Relaxed structures from a DFT study of the aqueous equilibrium [BF3(OH)]⁻ ⇌ [BOF3]²⁻ + H⁺

They can include metastable forms and fragments. Learned potentials proposed many of the starting structures.

A dissolved species (1 B, 3 F, 1 H and 1 O atoms, charge -1, singlet), relaxed in B3LYP-D4 in a continuum of water:
6
pbc="F F F"
B 0.294 -0.11 -0.033
F 1.44 -0.213 0.8
F -0.051 -1.422 -0.49
F 0.65 0.652 -1.189
O -0.765 0.5 0.721
H -1.569 0.593 0.191

A dissolved species with 12 outer waters (1 B, 3 F, 25 H and 13 O atoms, charge -1, singlet), relaxed in B3LYP-D4 in a continuum of water:
42
pbc="F F F"
B -0.22 -0.058 1.608
F -0.187 -0.938 2.76
F 0.473 1.122 2.005
F -1.58 0.266 1.372
O 0.337 -0.673 0.451
H 1.309 -0.857 0.535
O 3.012 -1.069 0.601
H 3.323 -0.314 0.032
H 3.299 -1.871 0.14
O -2.722 0.316 -2.408
H -3.018 -0.527 -1.987
H -2.823 1.002 -1.711
O 2.4 0.474 -3.298
H 2.398 1.215 -3.922
H 1.478 0.433 -2.944
O -2.585 2.275 -0.368
H -1.77 2.684 -0.734
H -2.251 1.65 0.303
O -3.44 -2.062 -1.204
H -2.593 -2.425 -0.83
H -3.737 -2.723 -1.847
O -1.102 -2.964 -0.156
H -1.296 -3.265 0.759
H -0.551 -2.159 -0.011
O -0.1 3.052 -1.456
H -0.017 2.11 -1.765
H -0.048 3.599 -2.255
O -0.012 0.413 -2.039
H -0.969 0.285 -2.264
H 0.101 0.025 -1.136
O 3.685 1.089 -0.9
H 3.097 1.758 -0.471
H 3.268 0.91 -1.775
O 1.972 2.862 0.369
H 1.278 3.045 -0.306
H 1.519 2.278 1.005
O -1.544 -3.403 2.584
H -1.004 -4.098 2.99
H -1.063 -2.574 2.768
O 0.732 0.056 5.245
H 0.416 -0.283 4.387
H 0.535 -0.656 5.873

A dissolved species (1 B, 3 F and 1 O atoms, charge -2, singlet), relaxed in B3LYP-D4 in a continuum of water:
5
pbc="F F F"
B -0.089 -0.005 0.068
F -0.127 -0.898 -1.119
F 0.17 1.328 -0.532
F 1.214 -0.346 0.697
O -1.167 -0.079 0.885

A dissolved species with 12 outer waters (1 B, 3 F, 24 H and 13 O atoms, charge -2, singlet), relaxed in B3LYP-D4 in a continuum of water:
41
pbc="F F F"
B 1.236 -2 -0.369
F 0.158 -2.98 -0.544
F 1.559 -1.606 -1.773
F 2.379 -2.772 0.045
O 0.912 -0.947 0.445
O 0.12 1.438 -0.157
H 0.645 2.079 0.374
H 0.441 0.5 0.088
O -1.951 0.1 -3.166
H -1.01 0.397 -3.054
H -2.477 0.781 -2.721
O -1.074 -1.193 2.154
H -0.335 -1.162 1.465
H -1.903 -1.058 1.642
O 3.782 1.806 1.8
H 3.282 0.997 2.108
H 4.324 2.076 2.557
O -0.133 0.927 3.552
H -0.164 1.691 2.957
H -0.574 0.193 3.044
O -3.346 -0.773 0.551
H -3.122 0.162 0.327
H -3.022 -1.295 -0.22
O -2.262 -2.161 -1.611
H -1.388 -2.402 -1.244
H -2.102 -1.364 -2.173
O 1.575 3.326 1.289
H 2.406 2.84 1.528
H 1.15 3.527 2.136
O -2.534 1.823 0.039
H -2.815 2.184 -0.815
H -1.548 1.696 -0.043
O 2.289 -0.286 2.555
H 1.568 0.152 3.054
H 1.816 -0.592 1.709
O 0.647 0.846 -2.745
H 1.05 -0.019 -2.534
H 0.494 1.231 -1.844
O 0.113 -2.838 -3.827
H -0.798 -2.873 -3.499
H 0.613 -2.45 -3.082
